Relaxed point defects in Ba2CaOsO6 (Fm-3m)

Each is one defect in a periodic cell, named by the atoms that it adds and removes. Nearby atoms may have rearranged, and its site needn't be the most stable one. Unless it was free, the lattice is the bulk crystal's, which may come from another functional.

One O vacancy (Ba12Ca6O35Os6, net moment 14 μB), relaxed in r2SCAN:
59
Lattice="8.3648 4.1824 -4.1824 4.1824 -8.3648 -4.1824 -8.3648 4.1824 -4.1824" pbc="T T T"
O 4.301 0.024 -10.654
Ba 2.035 2.121 -10.376
O 4.164 -2.265 -8.369
O -0.137 -1.942 -8.37
O 8.363 -1.941 -8.384
O 1.907 -0.072 -8.363
Os -0.024 0.005 -8.359
Ca 4.173 -0.005 -8.382
Os 8.346 -0.017 -8.378
O -1.93 0.104 -8.379
O 0.059 1.938 -8.36
O 2.242 4.145 -8.359
Ca -0.009 4.2 -8.36
O 0.119 6.472 -8.389
O 6.424 -0.006 -8.327
O 4.201 2.259 -8.342
Os 4.164 4.196 -8.348
O 4.162 -4.185 -6.447
O -0.026 0.001 -6.438
O 8.383 -0.023 -6.441
O -4.319 4.187 -6.423
O 4.18 4.201 -6.423
Ba 2.082 -2.082 -6.28
Ba 6.264 -2.069 -6.264
Ba 6.218 2.011 -6.303
Ba -2.1 2.097 -6.283
Ba 2.082 2.081 -6.296
Ba -2.086 -1.994 -6.153
Ba -2.124 6.238 -6.238
Ba 2.079 6.18 -6.18
O -0.104 -4.192 -6.143
O 8.375 -4.175 -6.102
O -4.176 -0.006 -6.1
O 4.241 -0.004 -6.12
O -0.019 4.187 -6.1
O 2.253 0.014 -4.287
O 4.525 -6.486 -4.201
O 1.93 -4.231 -4.234
Ca 4.194 -4.205 -4.191
O 0.006 -2.264 -4.177
O 4.157 -1.927 -4.184
Ca 0.012 0.009 -4.16
Os 4.159 -0.005 -4.187
O 4.193 1.92 -4.19
O -4.286 1.961 -4.173
O -0.02 2.265 -4.179
Ca -4.145 4.198 -4.198
O -1.972 4.183 -4.183
Os -0.016 4.182 -4.182
O 1.929 4.185 -4.185
Ca 4.17 4.18 -4.18
Os 8.289 4.209 -4.209
O 6.089 -0.001 -4.11
O -2.252 0.051 -4.134
O 6.445 4.108 -4.108
Ba 2.097 -2.212 -2.188
Ba -2.182 2.17 -2.17
Ba 2.122 2.198 -2.198
O 0.343 0.018 -1.879
